Relaxed crystal structures

NaLi3Zr2N4 (P3m1), relaxed in r2SCAN:
{"group": "P3m1", "cell": {"a": 3.302, "c": 11.957}, "sites": [["Zr", "1a", 0, 0, 0], ["N", "1b", "1/3", "2/3", 0.1058], ["Li", "1c", "2/3", "1/3", 0.1709], ["Li", "1b", "1/3", "2/3", 0.2769], ["N", "1c", "2/3", "1/3", 0.3583], ["Zr", "1a", 0, 0, 0.4539], ["N", "1b", "1/3", "2/3", 0.56], ["Li", "1c", "2/3", "1/3", 0.6216], ["Na", "1b", "1/3", "2/3", 0.7912], ["N", "1c", "2/3", "1/3", 0.9055]]}

NaLi3Zr2N4 (P-3m1), relaxed in r2SCAN:
{"group": "P-3m1", "cell": {"a": 6.598, "c": 6.024}, "sites": [["Zr", "1a", 0, 0, 0], ["Zr", "3e", 0.5, 0, 0], ["N", "6i", 0.1633, 0.8367, 0.2006], ["N", "2d", "2/3", "1/3", 0.197], ["Na", "2d", "2/3", "1/3", 0.5905], ["Li", "6i", 0.158, 0.842, 0.6578]]}

LiPaN2 (I41/amd), relaxed in r2SCAN:
{"group": "I4_1/amd", "origin": 2, "cell": {"a": 4.413, "c": 11.439}, "sites": [["Pa", "4a", 0, 0.75, 0.125], ["Li", "4b", 0, 0.25, 0.375], ["N", "8e", 0, 0.75, 0.3318]]}

NaPaN2 (I41/amd), relaxed in r2SCAN:
{"group": "I4_1/amd", "origin": 2, "cell": {"a": 4.672, "c": 10.895}, "sites": [["Pa", "4a", 0, 0.75, 0.125], ["Na", "4b", 0, 0.25, 0.375], ["N", "8e", 0, 0.75, 0.3295]]}

Li3MgZrN3 (R3m), relaxed in r2SCAN:
{"group": "R3m", "cell": {"a": 3.346, "c": 25.039}, "sites": [["Zr", "3a", 0, 0, 0], ["N", "3a", 0, 0, 0.7119], ["N", "3a", 0, 0, 0.2834], ["N", "3a", 0, 0, 0.4991], ["Li", "3a", 0, 0, 0.4174], ["Li", "3a", 0, 0, 0.7991], ["Li", "3a", 0, 0, 0.5861], ["Mg", "3a", 0, 0, 0.1922]]}

Li2ScZrN3 (R3m), relaxed in r2SCAN:
{"group": "R3m", "cell": {"a": 3.252, "c": 24.125}, "sites": [["N", "3a", 0, 0, 0], ["Zr", "3a", 0, 0, 0.385], ["N", "3a", 0, 0, 0.7674], ["Sc", "3a", 0, 0, 0.6043], ["N", "3a", 0, 0, 0.2264], ["Li", "3a", 0, 0, 0.1394], ["Li", "3a", 0, 0, 0.8586]]}
